Relaxed structures: P-1 In4Sn3O12(01-1) on Cmcm CaPtO3(011)

1 cell of In4Sn3O12(01-1) on 2 of CaPtO3(011), with [100] along [100]; the film is strained by +1.7% and −2.8% in the plane and +0.6% along its normal. The learned potential PET-MAD placed the film on the substrate, for up to three pairs of terminations. DFT then relaxed up to 6 Å on each side of the interface, with the rest of the substrate held and the rest of the film rigid, and the same atoms of each slab alone.

The strained slab of P-1 In4Sn3O12(01-1) alone (32 In, 96 O and 24 Sn atoms), relaxed in r2SCAN+rVV10:
152
Lattice="-6.284 0 0 -3.142 -12.2933 0 0 0 36" pbc="T T F"
O -3.086 -10.336 6.586
O -6.349 -12.057 6.659
O -6.306 -8.604 6.896
O -5.981 -1.674 6.924
O -6.063 -4.859 7.076
O -3.318 -3.179 7.091
In -4.036 -12.077 7.365
In -1.091 -3.211 7.485
In -7.388 -10.316 7.561
In -4.196 -8.861 7.633
Sn -4.131 -4.946 7.717
Sn -4.081 -1.272 7.678
Sn -6.916 -6.886 7.797
O -2.15 -5.471 7.888
O -4.768 -6.848 7.962
O -2.236 -8.329 8.388
O -1.962 -1.312 8.411
O -8.347 -11.987 8.572
O -4.973 -10.589 8.586
O -0.874 -3.401 9.569
O -4.254 -4.74 9.707
O -4.116 -1.855 9.723
O -6.934 -6.852 9.838
O -7.104 -9.899 10.069
O -4.327 -8.471 10.206
In -1.881 -5.038 10.403
Sn -2.064 -1.748 10.413
Sn -2.214 -8.475 10.473
Sn -5.157 -10.316 10.572
In -8.051 -12.078 10.655
In -5.019 -6.533 10.698
In -5.298 -3.192 10.822
O -5.886 -12.204 10.919
O -3.184 -10.576 11.16
O -6.495 -1.34 11.206
O -2.916 -6.567 11.294
O -2.667 -3.371 11.543
O -6.306 -4.917 11.652
O -8.092 -8.565 12.486
O -5.442 -10.115 12.591
O -5.206 -6.965 12.819
O -7.934 -12.154 12.902
O -4.988 -2.892 12.963
O -2.264 -1.322 13.21
In -2.847 -10.268 13.317
In -6.377 -1.363 13.414
In -3.095 -6.96 13.47
Sn -5.97 -5.1 13.643
Sn -3.044 -3.188 13.562
Sn -6.086 -11.758 13.684
In -6.238 -8.469 13.78
O -3.868 -5.028 13.905
O -1.079 -3.624 14.089
O -4.044 -11.67 14.342
O -7.464 -6.546 14.288
O -3.793 -8.743 14.478
O -7.25 -10.185 14.556
O -6.119 -1.501 15.506
O -3.288 -2.941 15.586
O -3.039 -0.017 15.719
O -5.905 -5.14 15.774
O -6.006 -8.058 15.971
O -3.217 -6.657 16.159
In -0.848 -3.216 16.283
Sn -4.142 -12.222 16.379
Sn -7.399 -6.583 16.418
Sn -4.043 -8.496 16.501
In -6.992 -10.322 16.648
In -3.99 -4.724 16.595
In -4.24 -1.417 16.744
O -4.821 -10.363 16.852
O -8.383 -8.795 17.1
O -8.577 -11.824 17.16
O -1.88 -4.72 17.247
O -1.64 -1.571 17.473
O -5.276 -3.12 17.575
O -7.064 -6.776 18.423
O -4.415 -8.326 18.529
O -6.906 -10.365 18.84
O -4.178 -5.175 18.756
O -3.961 -1.103 18.9
O -4.378 -11.826 19.147
In -8.103 -8.478 19.255
In -8.491 -11.867 19.352
In -2.067 -5.171 19.407
Sn -2.016 -1.399 19.5
Sn -5.058 -9.968 19.622
Sn -4.942 -3.31 19.581
In -5.21 -6.68 19.717
O -2.84 -3.239 19.843
O -6.335 -1.835 20.027
O -6.436 -4.756 20.226
O -3.017 -9.88 20.28
O -2.765 -6.953 20.415
O -6.223 -8.395 20.494
O -8.234 -12.005 21.444
O -2.261 -1.152 21.523
O -5.154 -10.521 21.657
O -4.877 -3.351 21.711
O -4.978 -6.268 21.909
O -2.19 -4.868 22.096
In -6.105 -1.427 22.22
Sn -3.114 -10.432 22.317
Sn -3.015 -6.706 22.439
Sn -6.372 -4.794 22.355
In -2.962 -2.935 22.532
In -5.965 -8.532 22.585
In -6.354 -11.921 22.681
O -3.794 -8.574 22.789
O -7.355 -7.005 23.037
O -7.549 -10.035 23.097
O -0.852 -2.93 23.184
O -3.754 -12.075 23.41
O -4.248 -1.331 23.512
O -6.04 -4.977 24.349
O -3.383 -6.521 24.462
O -3.144 -3.333 24.706
O -6.019 -11.616 24.835
O -5.848 -8.557 24.791
O -3.311 -9.989 25.078
In -7.045 -6.704 25.178
In -1.037 -3.363 25.308
Sn -4.046 -11.873 25.43
In -7.43 -10.113 25.352
Sn -3.854 -1.428 25.53
Sn -3.992 -8.152 25.588
In -4.173 -4.859 25.615
O -1.737 -1.429 25.802
O -8.376 -12.281 25.943
O -5.407 -3.032 26.157
O -8.221 -8.049 26.273
O -1.793 -5.153 26.29
O -5.185 -6.504 26.427
O -4.231 -11.602 27.415
O -7.134 -10.202 27.435
O -4.081 -8.578 27.6
O -3.827 -1.57 27.627
O -1.293 -3.048 28.043
O -3.914 -4.444 28.054
Sn -5.431 -3.014 28.21
Sn -8.258 -8.625 28.334
Sn -1.924 -4.953 28.285
In -8.098 -11.876 28.443
In -1.865 -1.032 28.375
In -4.963 -6.682 28.512
In -5.159 -10.111 28.648
O -2.738 -6.712 28.927
O -6.269 -5.022 28.942
O -6.355 -8.216 29.085
O -6.043 -1.29 29.109
O -2.858 -10.143 29.342
O -6.117 -11.853 29.421
